Relaxed point defects in KSc3S5 (Pnma)

Each is one defect in a periodic cell, named by the atoms that it adds and removes. Nearby atoms may have rearranged, and its site needn't be the most stable one. Unless it was free, the lattice is the bulk crystal's, which may come from another functional.

Sc in place of one S atom (K12S59Sc37, charge +5), relaxed in r2SCAN:
108
Lattice="0 0 -11.189 0 -11.2157 0 -19.8344 0 0" pbc="T T T"
Sc -5.934 -10.244 -10.841
S -3.384 -10.25 -10.756
Sc -5.921 -6.512 -10.834
S -3.372 -6.508 -10.757
Sc -5.924 -2.771 -10.847
S -3.374 -2.777 -10.757
S -8.554 -10.247 -10.622
S -8.544 -6.51 -10.6
S -8.543 -2.764 -10.623
Sc -10.944 -10.224 -9.907
Sc -10.922 -6.516 -9.885
Sc -10.921 -2.767 -9.915
S -13.594 -10.231 -9.631
S -13.572 -6.498 -9.629
S -13.559 -2.78 -9.641
K -18.195 -10.243 -9.494
K -18.231 -2.779 -9.495
K -18.124 -6.535 -9.431
S -5.924 -8.369 -9.161
S -5.922 -4.649 -9.168
S -5.93 -0.902 -9.169
Sc -3.401 -8.375 -9.059
Sc -3.403 -4.646 -9.055
Sc -3.41 -0.907 -9.062
S -0.862 -8.382 -8.537
S -0.854 -4.647 -8.538
S -0.871 -0.906 -8.536
S -10.847 -8.387 -8.094
S -10.815 -4.619 -8.106
S -10.831 -0.893 -8.139
S -15.871 -4.582 -7.766
S -15.919 -0.999 -7.811
Sc -13.316 -0.916 -7.776
Sc -13.325 -8.342 -7.708
Sc -13.267 -4.639 -7.722
S -15.883 -8.364 -7.579
K -7.814 -10.185 -7.489
K -7.789 -2.833 -7.482
K -7.97 -6.502 -7.367
S -3.689 -10.251 -7.125
S -3.666 -6.51 -7.119
S -3.691 -2.774 -7.117
Sc -1.151 -10.26 -6.851
Sc -1.121 -6.496 -6.834
Sc -1.151 -2.786 -6.818
Sc -16.027 -10.411 -6.255
Sc -15.922 -6.324 -6.111
S -18.509 -2.76 -6.08
Sc -16.047 -2.819 -6.057
S -18.476 -10.197 -6.017
S -18.432 -6.596 -6.014
S -13.386 -6.481 -5.995
S -13.431 -10.369 -5.841
S -13.391 -2.641 -5.841
Sc -4.134 -8.375 -5.254
S -6.655 -8.38 -5.151
S -6.603 -4.637 -5.156
Sc -4.057 -4.647 -5.229
K -10.013 -0.919 -5.165
S -6.675 -0.904 -5.167
Sc -4.097 -0.904 -5.247
S -1.523 -8.384 -5.03
S -1.419 -4.655 -5.017
S -1.469 -0.894 -5.023
Sc -19.102 -8.373 -4.308
Sc -18.855 -4.664 -4.312
Sc -18.968 -0.909 -4.324
S -16.215 -4.649 -4.064
S -16.25 -0.86 -4.104
Sc -13.815 -0.901 -3.931
K -11.656 -8.363 -3.822
K -11.68 -4.637 -3.808
S -4.075 -10.252 -3.581
S -4.063 -6.519 -3.566
S -4.053 -2.762 -3.567
Sc -6.594 -10.241 -3.434
Sc -6.595 -6.504 -3.449
Sc -6.578 -2.784 -3.436
S -9.127 -10.225 -2.935
S -9.116 -6.505 -2.939
S -9.113 -2.797 -2.93
S -18.922 -10.226 -2.56
S -18.903 -6.562 -2.549
S -18.964 -2.761 -2.549
S -13.958 -10.29 -2.16
S -13.966 -6.512 -2.08
Sc -16.511 -2.805 -2.109
S -13.871 -2.683 -2.141
Sc -16.539 -10.403 -1.898
Sc -16.479 -6.338 -1.945
K -2.116 -8.384 -1.781
K -2.043 -4.644 -1.795
K -2.087 -0.905 -1.79
S -6.307 -8.378 -1.524
S -6.297 -4.644 -1.523
S -6.32 -0.898 -1.527
Sc -8.861 -8.364 -1.209
Sc -8.845 -4.653 -1.21
Sc -8.888 -0.898 -1.228
S -16.427 -8.39 -0.458
S -11.348 -8.371 -0.485
S -11.325 -4.643 -0.485
S -11.343 -0.885 -0.482
Sc -13.85 -8.327 -0.355
Sc -13.79 -4.666 -0.346
S -16.388 -4.551 -0.317
S -16.421 -0.993 -0.321
Sc -13.807 -0.899 -0.273

Sc in place of one S atom (K12S59Sc37, charge -1), relaxed in r2SCAN:
108
Lattice="0 0 -11.189 0 -11.2157 0 -19.8344 0 0" pbc="T T T"
Sc -5.943 -10.281 -10.861
Sc -5.94 -6.544 -10.852
Sc -5.944 -2.801 -10.853
S -3.378 -10.278 -10.769
S -3.373 -6.538 -10.767
S -3.379 -2.806 -10.768
S -8.538 -10.277 -10.671
S -8.54 -6.555 -10.653
S -8.543 -2.783 -10.656
Sc -10.979 -10.284 -9.915
Sc -10.98 -6.557 -9.91
Sc -10.985 -2.788 -9.914
S -13.557 -10.282 -9.601
S -13.556 -6.543 -9.605
S -13.568 -2.808 -9.613
K -17.97 -10.284 -9.281
K -17.939 -6.521 -9.314
K -17.944 -2.831 -9.315
S -5.921 -8.409 -9.164
S -5.92 -4.672 -9.162
S -5.921 -0.933 -9.165
Sc -3.38 -8.407 -9.043
Sc -3.378 -4.67 -9.039
Sc -3.379 -0.933 -9.044
S -0.851 -8.409 -8.566
S -0.84 -4.676 -8.561
S -0.856 -0.94 -8.564
S -10.754 -4.668 -8.163
S -10.75 -8.42 -8.12
S -10.744 -0.927 -8.131
Sc -13.344 -8.405 -7.735
Sc -13.305 -4.678 -7.696
Sc -13.35 -0.952 -7.749
S -15.859 -8.377 -7.606
S -15.851 -4.676 -7.586
S -15.868 -0.976 -7.613
K -7.878 -10.274 -7.487
K -7.905 -2.833 -7.463
K -7.924 -6.516 -7.447
S -3.665 -10.282 -7.122
S -3.63 -6.54 -7.116
S -3.632 -2.806 -7.116
Sc -1.076 -10.274 -6.809
Sc -1.031 -6.546 -6.801
Sc -1.033 -2.805 -6.805
S -18.493 -10.293 -6.095
Sc -15.951 -10.28 -6.001
S -18.423 -6.57 -6.047
S -18.427 -2.795 -6.044
S -13.285 -2.787 -5.957
S -13.287 -6.558 -5.946
Sc -15.829 -6.526 -5.889
Sc -15.829 -2.826 -5.894
S -13.273 -10.293 -5.828
S -6.57 -8.405 -5.181
Sc -3.978 -8.409 -5.229
S -6.542 -4.671 -5.177
Sc -3.968 -4.674 -5.228
S -6.587 -0.937 -5.184
Sc -3.993 -0.937 -5.231
S -1.405 -8.407 -5.029
S -1.392 -4.675 -5.029
S -1.417 -0.94 -5.037
K -10.794 -1.083 -4.896
K -10.901 -8.264 -4.79
Sc -18.781 -8.434 -4.289
Sc -18.773 -4.689 -4.283
Sc -18.82 -0.932 -4.29
S -16.184 -4.675 -3.992
S -16.148 -8.567 -3.915
S -16.183 -0.834 -3.936
K -12.014 -4.661 -3.675
Sc -14.264 -10.35 -3.462
Sc -6.551 -10.276 -3.452
S -4.018 -10.282 -3.545
S -4.006 -6.542 -3.536
S -4.009 -2.801 -3.538
Sc -6.541 -6.533 -3.447
Sc -6.544 -2.806 -3.448
S -9.098 -10.279 -3.024
S -9.073 -6.512 -2.981
S -9.077 -2.829 -2.98
S -19.187 -10.286 -2.542
S -18.991 -6.558 -2.548
S -18.985 -2.803 -2.548
Sc -16.441 -6.552 -2.053
S -13.932 -6.616 -2.005
Sc -16.443 -2.808 -2.041
S -13.928 -2.73 -2.019
Sc -16.777 -10.281 -1.838
K -1.943 -8.398 -1.79
K -1.906 -4.673 -1.787
K -1.962 -0.945 -1.788
S -6.317 -8.411 -1.539
S -6.293 -4.672 -1.527
S -6.321 -0.931 -1.542
Sc -8.93 -8.405 -1.241
Sc -8.891 -4.667 -1.216
Sc -8.935 -0.929 -1.243
S -11.36 -8.444 -0.524
S -11.324 -4.676 -0.489
S -11.363 -0.898 -0.53
S -16.506 -8.375 -0.262
S -16.464 -4.679 -0.34
Sc -13.898 -4.662 -0.3
S -16.505 -0.972 -0.262
Sc -13.933 -8.397 -0.213
Sc -13.934 -0.934 -0.232

Sc in place of one S atom (K12S59Sc37, charge +2, atomic moments summing to 0.7 μB), relaxed in r2SCAN:
108
Lattice="0 0 -11.189 0 -11.2157 0 -19.8344 0 0" pbc="T T T"
Sc -5.864 -10.282 -10.836
S -3.272 -10.281 -10.766
Sc -5.911 -6.539 -10.82
S -3.349 -6.542 -10.759
Sc -5.912 -2.81 -10.82
S -3.35 -2.805 -10.758
K -19.506 -10.282 -10.715
S -8.46 -10.281 -10.642
S -8.498 -6.546 -10.641
S -8.498 -2.802 -10.641
Sc -10.813 -10.281 -9.918
Sc -10.919 -6.524 -9.912
Sc -10.919 -2.822 -9.911
S -13.527 -6.571 -9.649
S -13.527 -2.774 -9.649
Sc -15.837 -10.282 -9.528
K -17.96 -6.535 -9.371
K -17.957 -2.81 -9.363
S -5.883 -8.424 -9.152
S -5.884 -0.925 -9.152
S -5.897 -4.674 -9.138
Sc -3.354 -8.401 -9.038
Sc -3.357 -4.673 -9.047
Sc -3.355 -0.946 -9.037
S -0.823 -8.387 -8.559
S -0.826 -4.674 -8.562
S -0.824 -0.962 -8.558
S -10.762 -8.431 -8.168
S -10.76 -0.914 -8.168
S -10.769 -4.673 -8.149
S -15.82 -8.483 -7.747
Sc -13.224 -8.332 -7.662
Sc -13.315 -4.673 -7.74
Sc -13.223 -1.013 -7.663
S -15.814 -0.86 -7.745
S -15.85 -4.669 -7.631
K -7.923 -10.282 -7.379
K -7.96 -6.542 -7.387
K -7.96 -2.805 -7.386
S -3.598 -10.282 -7.125
S -3.617 -6.541 -7.12
S -3.616 -2.807 -7.12
Sc -1.001 -10.282 -6.826
Sc -1.037 -6.531 -6.815
Sc -1.035 -2.817 -6.814
S -18.403 -10.28 -6.089
S -13.279 -10.279 -6.059
S -18.419 -6.545 -6.084
S -18.417 -2.802 -6.082
S -13.32 -6.525 -5.982
S -13.317 -2.82 -5.98
Sc -15.855 -10.277 -5.881
Sc -15.887 -6.517 -5.919
Sc -15.881 -2.827 -5.905
S -6.529 -8.409 -5.172
Sc -3.973 -8.413 -5.246
S -6.539 -4.673 -5.17
Sc -3.984 -4.675 -5.237
S -6.53 -0.938 -5.172
Sc -3.973 -0.937 -5.246
S -1.372 -8.416 -5.049
S -1.379 -4.674 -5.027
S -1.372 -0.932 -5.049
Sc -18.782 -8.416 -4.317
Sc -18.806 -4.673 -4.291
Sc -18.782 -0.929 -4.32
S -16.166 -8.406 -4.034
S -16.194 -4.673 -4.032
S -16.167 -0.94 -4.038
K -11.739 -8.421 -3.822
K -11.74 -4.673 -3.811
K -11.738 -0.925 -3.822
S -3.988 -10.282 -3.568
S -3.993 -6.537 -3.565
S -3.993 -2.812 -3.565
Sc -6.525 -10.281 -3.465
Sc -6.528 -6.54 -3.46
Sc -6.528 -2.807 -3.459
S -9.049 -10.282 -2.979
S -9.06 -6.547 -2.98
S -9.06 -2.8 -2.979
S -18.94 -10.281 -2.555
S -18.951 -6.564 -2.53
S -18.951 -2.782 -2.53
Sc -16.368 -10.285 -2.165
Sc -16.437 -6.525 -2.138
S -13.889 -6.52 -2.066
Sc -16.442 -2.818 -2.126
S -13.891 -2.827 -2.066
S -13.839 -10.281 -2.017
K -2.065 -8.353 -1.89
K -2.065 -0.995 -1.89
K -1.916 -4.674 -1.774
S -6.247 -8.414 -1.528
S -6.261 -4.674 -1.526
S -6.247 -0.934 -1.528
Sc -8.821 -8.405 -1.248
Sc -8.842 -4.674 -1.236
Sc -8.822 -0.943 -1.248
S -11.271 -8.445 -0.474
S -11.29 -4.673 -0.505
S -11.272 -0.902 -0.474
Sc -13.771 -8.334 -0.428
S -16.421 -4.676 -0.395
Sc -13.771 -1.014 -0.432
Sc -13.865 -4.674 -0.328
S -16.379 -8.528 -0.227
S -16.387 -0.82 -0.223

Sc in place of one S atom (K12S59Sc37, charge +4, atomic moments summing to 0.4 μB), relaxed in r2SCAN:
108
Lattice="0 0 -11.189 0 -11.2157 0 -19.8344 0 0" pbc="T T T"
Sc -5.936 -10.246 -10.839
S -3.383 -10.249 -10.757
Sc -5.925 -6.512 -10.831
S -3.373 -6.511 -10.758
Sc -5.93 -2.772 -10.841
S -3.378 -2.777 -10.757
S -8.563 -10.248 -10.63
S -8.554 -6.51 -10.606
S -8.557 -2.766 -10.63
Sc -10.963 -10.231 -9.915
Sc -10.944 -6.514 -9.889
Sc -10.949 -2.769 -9.92
S -13.608 -10.234 -9.633
S -13.589 -6.501 -9.634
S -13.589 -2.777 -9.639
K -18.13 -10.246 -9.476
K -18.156 -2.776 -9.473
K -18.068 -6.527 -9.416
S -5.921 -8.37 -9.16
S -5.92 -4.65 -9.163
S -5.926 -0.902 -9.165
Sc -3.392 -8.377 -9.055
Sc -3.394 -4.648 -9.054
Sc -3.398 -0.905 -9.06
S -0.852 -8.381 -8.551
S -0.848 -4.648 -8.551
S -0.862 -0.904 -8.548
S -10.846 -8.391 -8.107
S -10.828 -4.618 -8.115
S -10.847 -0.896 -8.145
Sc -13.353 -0.912 -7.764
Sc -13.33 -8.344 -7.709
S -15.87 -4.61 -7.708
Sc -13.295 -4.648 -7.716
S -15.924 -0.958 -7.739
S -15.879 -8.365 -7.585
K -7.818 -10.182 -7.487
K -7.804 -2.834 -7.485
K -7.975 -6.506 -7.365
S -3.677 -10.249 -7.12
S -3.655 -6.513 -7.115
S -3.682 -2.775 -7.119
Sc -1.13 -10.249 -6.846
Sc -1.1 -6.505 -6.828
Sc -1.135 -2.787 -6.831
Sc -16.032 -10.337 -6.154
S -18.512 -2.759 -6.077
S -18.491 -10.227 -6.038
S -18.444 -6.559 -6.043
S -13.366 -6.493 -5.992
Sc -15.923 -6.385 -6.025
Sc -16.047 -2.818 -6.029
S -13.413 -10.364 -5.834
S -13.389 -2.642 -5.831
S -6.613 -8.379 -5.156
Sc -4.074 -8.375 -5.234
S -6.591 -4.64 -5.157
Sc -4.041 -4.648 -5.224
K -10.066 -0.914 -5.153
S -6.669 -0.903 -5.167
Sc -4.085 -0.904 -5.244
S -1.462 -8.385 -5.027
S -1.422 -4.647 -5.026
S -1.471 -0.9 -5.033
Sc -18.981 -8.369 -4.305
Sc -18.859 -4.663 -4.311
Sc -18.974 -0.907 -4.322
S -16.226 -4.643 -4.057
S -16.263 -0.874 -4.094
Sc -13.837 -0.888 -3.929
K -11.701 -8.363 -3.804
K -11.711 -4.641 -3.8
S -4.057 -10.258 -3.566
S -4.043 -6.515 -3.55
S -4.048 -2.761 -3.561
Sc -6.578 -6.508 -3.451
Sc -6.58 -10.238 -3.44
Sc -6.573 -2.785 -3.44
S -9.121 -10.223 -2.951
S -9.112 -6.508 -2.953
S -9.113 -2.796 -2.946
S -18.97 -10.245 -2.556
S -18.989 -2.761 -2.553
S -18.952 -6.536 -2.543
S -13.934 -10.295 -2.157
S -13.952 -6.517 -2.078
Sc -16.528 -2.805 -2.121
S -13.884 -2.682 -2.148
Sc -16.548 -10.334 -1.999
Sc -16.489 -6.394 -2.032
K -2.056 -8.384 -1.779
K -2.014 -4.647 -1.787
K -2.052 -0.906 -1.781
S -6.314 -8.379 -1.523
S -6.307 -4.643 -1.522
S -6.332 -0.9 -1.528
Sc -8.876 -8.365 -1.216
Sc -8.864 -4.654 -1.218
Sc -8.908 -0.898 -1.234
S -16.433 -8.388 -0.467
S -11.355 -8.372 -0.487
S -11.341 -4.644 -0.489
S -11.362 -0.89 -0.486
Sc -13.867 -8.333 -0.361
Sc -13.826 -4.671 -0.359
S -16.404 -4.582 -0.366
S -16.441 -0.951 -0.38
Sc -13.853 -0.899 -0.279

Sc in place of one K atom (K11S60Sc37, charge +2), loosely relaxed in r2SCAN:
108
Lattice="0 0 -11.189 0 -11.2157 0 -19.8344 0 0" pbc="T T T"
Sc -5.912 -10.282 -10.816
Sc -5.933 -6.542 -10.814
S -3.385 -6.538 -10.751
Sc -5.933 -2.807 -10.814
S -3.385 -2.807 -10.752
S -3.378 -10.281 -10.749
S -8.529 -6.541 -10.652
S -8.529 -2.806 -10.652
S -8.51 -10.281 -10.649
Sc -10.863 -10.28 -9.946
Sc -10.931 -6.522 -9.934
Sc -10.932 -2.823 -9.934
S -13.584 -10.28 -9.718
S -13.554 -6.554 -9.686
S -13.556 -2.79 -9.686
Sc -16.038 -10.28 -9.566
K -18.157 -6.616 -9.473
K -18.156 -2.729 -9.467
S -5.936 -8.413 -9.139
S -5.936 -4.674 -9.136
S -5.936 -0.935 -9.139
Sc -3.393 -8.41 -9.036
Sc -3.396 -4.673 -9.04
Sc -3.393 -0.936 -9.035
S -0.88 -8.398 -8.567
S -0.865 -4.673 -8.553
S -0.881 -0.95 -8.566
S -10.793 -8.421 -8.179
S -10.807 -4.672 -8.161
S -10.795 -0.924 -8.179
Sc -13.336 -4.672 -7.768
S -15.919 -0.857 -7.752
S -15.919 -8.488 -7.75
Sc -13.272 -8.384 -7.735
S -15.903 -4.671 -7.677
Sc -13.274 -0.963 -7.735
K -7.924 -10.282 -7.37
K -7.951 -6.538 -7.379
K -7.952 -2.806 -7.379
S -3.63 -10.281 -7.109
S -3.659 -6.542 -7.103
S -3.659 -2.805 -7.103
Sc -1.034 -10.281 -6.872
Sc -1.095 -6.556 -6.824
Sc -1.095 -2.791 -6.823
S -18.435 -10.281 -6.087
S -13.361 -10.282 -6.059
S -18.46 -6.548 -6.106
S -18.459 -2.799 -6.105
S -13.396 -6.555 -6.046
Sc -15.955 -6.495 -5.983
Sc -15.956 -2.846 -5.975
S -13.395 -2.791 -6.045
Sc -15.925 -10.279 -5.895
S -6.533 -8.41 -5.163
Sc -3.974 -8.419 -5.213
S -6.537 -4.672 -5.161
Sc -3.982 -4.674 -5.215
S -6.533 -0.936 -5.163
Sc -3.974 -0.929 -5.212
S -1.39 -8.426 -5.037
S -1.395 -4.673 -5.027
S -1.39 -0.92 -5.037
Sc -18.825 -8.421 -4.325
Sc -18.84 -4.674 -4.322
Sc -18.825 -0.924 -4.326
S -16.197 -8.389 -4.067
S -16.21 -4.672 -4.07
S -16.198 -0.957 -4.066
K -11.729 -8.418 -3.879
K -11.754 -4.672 -3.859
K -11.728 -0.927 -3.88
Sc -6.52 -10.281 -3.459
S -3.986 -10.282 -3.528
Sc -6.524 -6.541 -3.455
S -3.99 -6.544 -3.534
Sc -6.524 -2.804 -3.455
S -3.99 -2.804 -3.533
S -9.063 -10.281 -2.994
S -9.076 -6.544 -2.997
S -9.076 -2.804 -2.996
S -18.932 -10.28 -2.555
S -18.947 -6.551 -2.541
S -18.949 -2.795 -2.542
Sc -16.431 -10.282 -2.185
S -13.876 -10.278 -2.108
Sc -16.463 -6.508 -2.144
S -13.918 -6.525 -2.098
Sc -16.466 -2.837 -2.136
S -13.919 -2.819 -2.099
K -1.935 -8.419 -1.755
K -1.975 -4.674 -1.77
K -1.936 -0.928 -1.754
S -6.267 -8.412 -1.524
S -6.287 -4.674 -1.523
S -6.267 -0.936 -1.524
Sc -8.821 -8.402 -1.268
Sc -8.856 -4.674 -1.253
Sc -8.821 -0.944 -1.268
Sc -13.744 -8.36 -0.478
S -11.268 -8.421 -0.523
S -11.317 -4.673 -0.531
Sc -13.745 -0.982 -0.48
S -11.269 -0.925 -0.523
S -16.441 -4.673 -0.427
Sc -13.863 -4.671 -0.371
S -16.369 -8.524 -0.288
S -16.371 -0.823 -0.29

Sc in place of one K atom (K11S60Sc37, charge +1, atomic moments summing to 0.6 μB), loosely relaxed in r2SCAN:
108
Lattice="0 0 -11.189 0 -11.2157 0 -19.8344 0 0" pbc="T T T"
Sc -5.921 -10.282 -10.812
Sc -5.94 -6.541 -10.81
Sc -5.941 -2.808 -10.81
S -3.385 -10.281 -10.743
S -8.526 -6.541 -10.652
S -3.392 -6.54 -10.747
S -8.526 -2.806 -10.652
S -3.392 -2.805 -10.747
S -8.511 -10.28 -10.648
Sc -10.883 -10.281 -9.945
Sc -10.945 -6.522 -9.936
Sc -10.945 -2.823 -9.935
S -13.578 -10.281 -9.719
S -13.55 -6.556 -9.691
S -13.55 -2.789 -9.692
Sc -16.053 -10.281 -9.572
K -18.099 -6.611 -9.46
K -18.097 -2.735 -9.453
S -5.94 -8.412 -9.132
S -5.941 -4.674 -9.129
S -5.941 -0.936 -9.133
Sc -3.392 -8.409 -9.027
Sc -3.397 -4.673 -9.034
Sc -3.393 -0.936 -9.027
S -0.889 -8.393 -8.568
S -0.875 -4.672 -8.556
S -0.889 -0.954 -8.568
S -10.789 -8.419 -8.188
S -10.808 -4.672 -8.172
S -10.789 -0.926 -8.188
S -15.908 -8.47 -7.762
Sc -13.367 -4.671 -7.775
S -15.909 -0.874 -7.76
Sc -13.289 -8.387 -7.741
S -15.904 -4.669 -7.683
Sc -13.29 -0.961 -7.741
K -7.942 -10.282 -7.366
K -7.978 -6.539 -7.377
K -7.979 -2.807 -7.377
S -3.635 -10.281 -7.104
S -3.663 -6.54 -7.099
S -3.663 -2.807 -7.099
Sc -1.026 -10.281 -6.869
Sc -1.084 -6.553 -6.82
Sc -1.085 -2.793 -6.819
S -18.443 -10.28 -6.099
S -13.347 -10.281 -6.06
S -18.467 -6.548 -6.11
S -18.466 -2.798 -6.108
S -13.382 -6.554 -6.049
Sc -15.943 -6.511 -5.968
Sc -15.944 -2.828 -5.96
S -13.38 -2.793 -6.048
Sc -15.914 -10.275 -5.905
S -6.527 -8.409 -5.159
Sc -3.962 -8.417 -5.208
S -6.533 -4.672 -5.16
Sc -3.973 -4.675 -5.208
S -6.526 -0.937 -5.159
Sc -3.962 -0.931 -5.208
S -1.393 -8.426 -5.04
S -1.4 -4.673 -5.028
S -1.393 -0.919 -5.039
Sc -18.808 -8.425 -4.324
Sc -18.825 -4.673 -4.32
Sc -18.808 -0.92 -4.324
S -16.199 -8.395 -4.069
S -16.216 -4.672 -4.072
S -16.2 -0.951 -4.074
K -11.764 -8.416 -3.879
K -11.794 -4.673 -3.859
K -11.763 -0.928 -3.88
Sc -6.518 -10.281 -3.455
S -3.983 -10.281 -3.521
Sc -6.522 -6.539 -3.452
S -3.986 -6.545 -3.525
Sc -6.522 -2.806 -3.451
S -3.986 -2.803 -3.524
S -9.054 -10.281 -2.991
S -9.066 -6.544 -2.997
S -9.066 -2.804 -2.997
S -18.944 -10.28 -2.561
S -18.962 -6.551 -2.553
S -18.964 -2.796 -2.552
Sc -16.415 -10.284 -2.195
Sc -16.454 -6.526 -2.168
Sc -16.456 -2.822 -2.158
S -13.861 -10.279 -2.117
S -13.906 -6.526 -2.105
S -13.907 -2.819 -2.104
K -1.906 -8.419 -1.751
K -1.946 -4.673 -1.762
K -1.906 -0.928 -1.751
S -6.267 -8.411 -1.521
S -6.285 -4.674 -1.519
S -6.267 -0.936 -1.52
Sc -8.832 -8.401 -1.261
Sc -8.832 -0.945 -1.261
Sc -8.867 -4.674 -1.248
Sc -13.77 -8.364 -0.477
S -11.268 -8.421 -0.527
S -11.312 -4.672 -0.535
Sc -13.768 -0.978 -0.478
S -11.267 -0.925 -0.528
S -16.437 -4.676 -0.427
Sc -13.889 -4.673 -0.372
S -16.366 -8.507 -0.289
S -16.362 -0.84 -0.288
